Relaxed point defects in Zn2Si2SbAs3 (C2)

Each is one defect in a periodic cell, named by the atoms that it adds and removes. Nearby atoms may have rearranged, and its site needn't be the most stable one. Unless it was free, the lattice is the bulk crystal's, which may come from another functional.

V in place of one Si atom (As18Sb6Si11VZn12, charge +1), loosely relaxed in r2SCAN:
48
Lattice="3.6809 -8.5644 5.122 3.6809 8.5644 5.122 -5.1363 0 10.263" pbc="T T T"
As 1.246 1.443 3.713
As 1.226 -4.209 3.79
Zn -0.617 -0.01 4.486
Sb 3.646 4.395 5.112
Sb 3.722 -6.923 5.19
Zn 1.701 -2.832 5.794
Zn 1.673 2.832 5.792
As -0.121 -1.339 6.494
Si 4.292 0.157 7.133
Si 4.304 5.831 7.131
V 4.346 -5.481 7.212
As 2.348 -4.3 7.674
As 2.375 1.444 7.675
As 2.43 7.155 7.708
Si 0.505 5.864 8.235
Si 0.435 -5.563 8.255
Si 0.486 0.147 8.26
As -1.395 -4.193 8.906
As 4.929 -1.308 8.91
As -1.355 1.523 8.917
Zn 3.11 -2.861 9.538
Zn -3.165 -0.022 9.617
Zn 3.073 2.84 9.563
Sb 1.12 -1.34 10.232
Sb 1.113 4.419 10.247
Sb 1.105 -7.009 10.252
Zn -0.854 -2.881 10.923
Zn -0.846 2.858 10.926
Zn 5.429 -0.022 10.952
As 3.545 -4.193 11.591
As -2.682 -1.368 11.615
As 3.582 1.509 11.579
Si 1.742 0.128 12.23
Si 1.716 -5.557 12.26
Si 1.714 5.871 12.262
As -0.17 -4.257 12.825
As -0.173 1.434 12.793
As -0.157 7.214 12.824
Si -2.073 -5.558 13.378
Si -2.027 0.087 13.387
Si -2.039 5.909 13.389
As 2.379 -1.311 14.022
Zn 0.573 -2.835 14.656
Zn 0.463 2.835 14.683
Sb -1.414 -1.342 15.407
Zn 2.806 0.023 16.066
As 1.027 -4.124 16.736
As 0.974 1.529 16.732

V in place of one Si atom (As18Sb6Si11VZn12, charge -1, atomic moments summing to 1.8 μB), loosely relaxed in r2SCAN:
48
Lattice="3.6809 -8.5644 5.122 3.6809 8.5644 5.122 -5.1363 0 10.263" pbc="T T T"
As 1.252 -4.192 3.766
As 1.255 1.422 3.806
Zn -0.607 -0.016 4.458
Sb 3.626 4.414 5.101
Zn 1.689 -2.834 5.815
Zn 1.691 2.795 5.797
As -0.137 -1.318 6.489
Si 4.297 0.136 7.131
Si 4.297 5.839 7.112
V 4.339 -5.491 7.216
As 2.286 -4.257 7.68
As 2.41 1.45 7.704
As 2.411 7.158 7.678
Si 0.513 5.855 8.229
Si 0.429 -5.528 8.262
Si 0.5 0.163 8.26
As 4.921 -1.344 8.899
As -1.328 1.538 8.919
Zn 3.069 -2.878 9.52
Zn -3.17 0.025 9.607
Zn 3.123 2.848 9.584
Sb 1.106 -7.006 10.24
Sb 1.113 -1.319 10.246
Sb 1.145 4.407 10.247
Zn -0.864 -2.875 10.929
Zn 5.436 0.008 10.905
Zn -0.841 2.881 10.95
As 3.558 -4.203 11.586
As -2.684 -1.355 11.613
As 3.568 1.51 11.615
Si 1.725 0.148 12.246
Si 1.723 -5.559 12.255
Si 1.719 5.872 12.263
As -0.17 -4.264 12.817
As -0.199 1.417 12.809
As -0.13 7.22 12.834
Si -2.066 -5.588 13.373
Si -2.067 0.085 13.425
Si -2.017 5.912 13.35
As 2.375 -1.327 14.012
As 2.256 4.364 14.036
Zn 0.586 -2.866 14.686
Zn 0.43 2.836 14.689
Sb -1.428 -6.97 15.394
Sb -1.409 -1.364 15.405
Zn 2.821 0.016 16.061
As 1.069 -4.107 16.727
As 0.968 1.517 16.71

V in place of one Si atom (As18Sb6Si11VZn12, charge -3, atomic moments summing to 2.8 μB), loosely relaxed in r2SCAN:
48
Lattice="3.6809 -8.5644 5.122 3.6809 8.5644 5.122 -5.1363 0 10.263" pbc="T T T"
As 1.256 -4.188 3.74
As 1.202 1.362 3.845
Zn -0.617 -0.092 4.487
Sb 3.588 4.415 5.076
Sb 3.704 -6.906 5.211
Zn 1.668 -2.873 5.824
Zn 1.676 2.764 5.789
As -0.143 -1.344 6.529
Si 4.296 0.122 7.143
Si 4.285 5.848 7.096
V 4.461 -5.435 7.304
As 2.296 -4.314 7.64
As 2.395 7.164 7.648
As 2.422 1.446 7.722
Si 0.512 5.858 8.203
Si 0.426 -5.503 8.275
Si 0.495 0.176 8.258
As 4.922 -1.361 8.892
As -1.323 1.548 8.934
Zn 3.058 -2.922 9.475
Zn -3.202 0.086 9.634
Zn 3.156 2.852 9.585
Sb 1.11 -7.021 10.232
Sb 1.121 -1.321 10.247
Sb 1.192 4.442 10.243
Zn -0.87 -2.875 10.923
Zn 5.443 0.05 10.863
Zn -0.798 2.913 10.947
As 3.551 -4.224 11.574
As -2.688 -1.346 11.61
As 3.559 1.528 11.626
Si 1.722 0.169 12.245
Si 1.72 -5.573 12.256
Si 1.707 5.88 12.306
As -0.179 -4.276 12.806
As -0.223 1.406 12.805
As -0.121 7.261 12.849
Si -2 5.923 13.292
Si -2.062 -5.619 13.386
Si -2.095 0.073 13.455
As 2.385 -1.31 13.99
As 2.22 4.34 14.064
Zn 0.602 -2.839 14.645
Zn 0.392 2.823 14.699
Sb -1.415 -1.4 15.415
Zn 2.819 0.014 16.05
As 1.144 -4.051 16.648
As 0.962 1.505 16.707

V in place of one Si atom (As18Sb6Si11VZn12, charge -2, atomic moments summing to 2.4 μB), loosely relaxed in r2SCAN:
48
Lattice="3.6809 -8.5644 5.122 3.6809 8.5644 5.122 -5.1363 0 10.263" pbc="T T T"
As 1.263 -4.189 3.745
As 1.168 1.335 3.838
Zn -0.638 -0.115 4.502
Sb 3.599 4.41 5.062
Sb 3.713 -6.913 5.212
Zn 1.687 -2.876 5.839
Zn 1.665 2.767 5.767
As -0.141 -1.359 6.536
Si 4.293 0.126 7.13
Si 4.285 5.828 7.085
V 4.485 -5.443 7.304
As 2.32 -4.323 7.651
As 2.409 1.451 7.701
As 2.398 7.146 7.66
Si 0.508 5.852 8.221
Si 0.438 -5.514 8.271
Si 0.495 0.166 8.269
As 4.92 -1.346 8.9
As -1.32 1.552 8.931
Zn 3.058 -2.909 9.476
Zn -3.199 0.079 9.63
Zn 3.139 2.863 9.575
Sb 1.114 -7.018 10.237
Sb 1.123 -1.322 10.246
Sb 1.165 4.421 10.25
Zn -0.874 -2.872 10.924
Zn 5.451 0.041 10.889
Zn -0.832 2.911 10.964
As 3.55 -4.207 11.577
As -2.692 -1.354 11.608
As 3.564 1.534 11.613
Si 1.723 0.176 12.228
Si 1.728 -5.567 12.25
Si 1.709 5.863 12.296
As -0.169 -4.271 12.801
As -0.227 1.402 12.809
As -0.114 7.247 12.857
Si -2.012 5.935 13.307
Si -2.049 -5.605 13.398
Si -2.107 0.072 13.452
As 2.397 -1.284 13.987
As 2.238 4.338 14.059
Zn 0.604 -2.81 14.612
Zn 0.409 2.819 14.693
Sb -1.415 -1.386 15.41
Zn 2.826 0.024 16.071
As 1.112 -4.012 16.634
As 0.963 1.514 16.719

V in place of one Si atom (As18Sb6Si11VZn12, atomic moments summing to 1 μB), loosely relaxed in r2SCAN:
48
Lattice="3.6809 -8.5644 5.122 3.6809 8.5644 5.122 -5.1363 0 10.263" pbc="T T T"
As 1.234 -4.202 3.778
As 1.268 1.454 3.756
Zn -0.61 0.015 4.47
Sb 3.634 4.405 5.112
Sb 3.683 -6.935 5.173
Zn 1.686 -2.82 5.794
Zn 1.685 2.81 5.798
As -0.133 -1.312 6.488
Si 4.292 0.148 7.133
Si 4.297 5.838 7.125
V 4.325 -5.469 7.219
As 2.285 -4.288 7.656
As 2.395 1.452 7.696
As 2.42 7.161 7.704
Si 0.511 5.858 8.235
Si 0.408 -5.55 8.259
Si 0.493 0.16 8.264
As 4.917 -1.327 8.906
As -1.343 1.537 8.918
Zn 3.093 -2.881 9.511
Zn -3.17 0.019 9.631
Zn 3.093 2.845 9.581
Sb 1.098 -7.001 10.249
Sb 1.115 -1.338 10.235
Sb 1.127 4.42 10.257
Zn -0.862 -2.881 10.925
Zn 5.425 -0.016 10.932
Zn -0.844 2.874 10.937
As 3.552 -4.197 11.583
As -2.684 -1.363 11.614
As 3.567 1.503 11.599
Si 1.729 0.126 12.241
Si 1.718 -5.551 12.259
Si 1.712 5.886 12.267
As -0.173 -4.258 12.824
As -0.192 1.423 12.797
As -0.149 7.232 12.845
Si -2.072 -5.573 13.376
Si -2.052 0.086 13.406
Si -2.029 5.916 13.379
As 2.376 -1.326 14.026
As 2.254 4.371 14.032
Zn 0.577 -2.859 14.681
Zn 0.437 2.832 14.686
Sb -1.41 -1.353 15.407
Zn 2.81 0.022 16.07
As 0.966 1.525 16.72
As 1.046 -4.12 16.756
